Relaxed structures: Im-3m Ta(110) on Pm-3m LaMg(110)

6 cells of Ta(110) on 2 of LaMg(110), with [1-1-1] along [1-10]; the film is strained by −1.8% and −1.8% in the plane and +2.0% along its normal. The learned potential PET-MAD placed the film on the substrate, for up to three pairs of terminations. DFT then relaxed up to 6 Å on each side of the interface, with the rest of the substrate held and the rest of the film rigid, and the same atoms of each slab alone.

The interface (La10Mg10Ta30), relaxed in r2SCAN+rVV10:
50
Lattice="0 5.6052 0 -7.9269 0 0 0 0 38.4" pbc="T T F"
Mg -5.946 2.794 7.635
Mg -1.983 2.794 7.635
La -3.965 5.597 7.628
La -0.001 5.597 7.628
Mg -5.942 0.003 10.312
Mg -1.978 0.003 10.312
La -3.965 2.804 10.344
La -0.002 2.804 10.344
La -3.963 0 13.127
La 0 0 13.127
Mg -5.945 2.803 13.127
Mg -1.982 2.803 13.127
Mg -5.934 0.008 15.9
La -7.923 2.8 15.94
La -3.963 2.803 15.933
Mg -1.989 5.593 15.902
La -7.922 0.014 18.714
La -3.962 0.02 18.731
Mg -5.815 2.749 18.813
Mg -2.103 2.895 18.804
Ta -3.943 2.862 21.35
Ta -6.547 1.002 21.455
Ta -1.262 1.893 21.481
Ta -6.62 3.821 21.482
Ta -1.343 4.709 21.459
Ta -3.945 0.061 21.631
Ta -7.906 0.056 23.811
Ta -2.612 0.992 23.833
Ta -5.268 1.94 23.784
Ta -7.906 2.859 23.819
Ta -2.616 3.777 23.785
Ta -5.272 4.726 23.835
Ta -3.942 0.056 26.166
Ta -6.584 0.991 26.166
Ta -1.299 1.925 26.166
Ta -3.942 2.859 26.166
Ta -6.584 3.793 26.166
Ta -1.299 4.727 26.166
Ta -7.905 0.057 28.566
Ta -2.621 0.991 28.566
Ta -5.263 1.926 28.566
Ta -7.905 2.86 28.566
Ta -2.621 3.794 28.566
Ta -5.263 4.728 28.566
Ta -3.942 0.054 30.821
Ta -6.585 0.988 30.821
Ta -1.3 1.923 30.821
Ta -3.942 2.857 30.821
Ta -6.585 3.791 30.821
Ta -1.3 4.725 30.821

The strained slab of Im-3m Ta(110) alone (Ta30), relaxed in r2SCAN+rVV10:
30
Lattice="0 5.6052 0 -7.9269 0 0 0 0 22.4" pbc="T T F"
Ta -3.936 0.054 6.571
Ta -6.577 0.988 6.571
Ta -1.293 1.923 6.571
Ta -3.935 2.857 6.571
Ta -6.578 3.791 6.571
Ta -1.293 4.725 6.571
Ta -7.899 0.053 8.856
Ta -2.614 0.988 8.857
Ta -5.256 1.922 8.857
Ta -7.899 2.856 8.857
Ta -2.614 3.79 8.857
Ta -5.256 4.724 8.857
Ta -3.935 0.053 11.201
Ta -6.577 0.988 11.201
Ta -1.293 1.922 11.201
Ta -3.935 2.856 11.201
Ta -6.577 3.79 11.201
Ta -1.293 4.724 11.201
Ta -7.899 0.054 13.601
Ta -2.614 0.988 13.601
Ta -5.256 1.923 13.601
Ta -7.899 2.857 13.601
Ta -2.614 3.791 13.601
Ta -5.256 4.725 13.601
Ta -3.935 0.051 15.856
Ta -6.578 0.985 15.856
Ta -1.293 1.92 15.856
Ta -3.935 2.854 15.856
Ta -6.578 3.788 15.856
Ta -1.293 4.722 15.856
